Relaxed structures: In0.375Al0.4375Ga0.1875As/GaAs0.625Sb0.375 on InP(001)

Each layer is strained to the substrate's lattice, and an alloy is one quasirandom cell.

A superlattice of the two layers (Al10As41Ga29In9Sb7), relaxed in r2SCAN:
96
Lattice="8.3226 0 0 0 8.3226 0 0 0 34.5562" pbc="T T T"
In 8.314 0.006 0.711
In 8.313 4.153 0.739
Al 4.169 0.096 0.756
In 4.17 4.08 0.799
As 2.176 0.014 2.202
As 6.145 0.015 2.238
As 2.065 4.151 2.339
As 6.256 4.152 2.375
Ga 2.092 2.046 3.636
Al 2.111 6.277 3.608
Ga 6.226 2.048 3.683
Al 6.207 6.278 3.656
As 0.022 6.359 4.94
As 0.023 1.976 4.992
As 4.133 6.246 5.05
As 4.133 2.078 5.065
In 0.052 4.176 6.438
Al 4.122 4.164 6.433
Al 0.042 8.315 6.433
Al 4.126 8.32 6.426
As 6.242 8.321 7.691
As 6.135 4.166 7.807
As 2.09 8.314 7.875
As 2.201 4.166 7.99
Ga 2.121 2.042 9.323
In 6.207 2.043 9.317
Al 2.117 6.276 9.331
In 6.202 6.283 9.326
As 0.099 2.076 10.723
As 0.098 6.246 10.724
As 4.065 1.966 10.85
As 4.056 6.366 10.851
In 0.036 0.001 12.315
Al 4.12 0.003 12.343
In 0.04 4.159 12.302
In 4.124 4.165 12.299
As 6.24 4.168 13.845
As 6.149 8.319 13.777
As 2.085 4.167 13.927
As 2.172 8.316 13.859
Ga 2.104 2.068 15.226
Ga 6.214 2.07 15.173
Al 2.092 6.254 15.244
Al 6.227 6.254 15.19
As 8.308 2.068 16.532
As 4.172 2.083 16.606
As 4.173 6.237 16.597
As 8.308 6.249 16.562
Ga 8.313 0.016 17.918
Ga 8.313 4.136 17.923
Ga 4.168 4.164 17.982
Ga 4.168 8.318 17.963
As 2.061 0.012 19.294
As 6.26 0.012 19.31
As 2.057 4.147 19.328
As 6.263 4.147 19.344
Ga 2.07 2.056 20.714
Ga 6.251 2.057 20.724
Ga 1.998 6.262 20.658
Ga 6.323 6.262 20.669
As 4.158 2.034 22.1
As 0.002 2.05 22.101
As 0.002 6.278 22.102
Sb 4.158 6.263 22.155
Ga 0.001 4.161 23.4
Ga 4.159 4.026 23.516
Ga 0.001 0.011 23.559
Ga 4.16 0.11 23.668
As 2.045 0.046 25.017
As 6.277 0.046 25.015
Sb 2.043 4.13 25.02
Sb 6.279 4.13 25.018
Ga 2.076 6.35 26.434
Ga 6.246 6.35 26.433
Ga 1.966 1.986 26.55
Ga 6.356 1.987 26.549
As 0 2.037 28.034
Sb 4.161 2.037 28.015
Sb 0 6.267 28.018
Sb 4.161 6.283 28.014
Ga 0 0.093 29.532
Ga 0 4.05 29.484
Ga 4.16 0.003 29.637
Ga 4.16 4.154 29.55
As 2.046 0.027 30.944
As 6.275 0.027 30.939
As 2.065 4.124 30.912
As 6.257 4.123 30.907
Ga 6.337 6.235 32.247
Ga 1.985 6.235 32.255
Ga 2.089 2.075 32.359
Ga 6.232 2.075 32.352
As 8.317 2.091 33.689
As 8.317 6.228 33.686
Sb 4.166 6.312 33.726
As 4.165 2.004 33.76
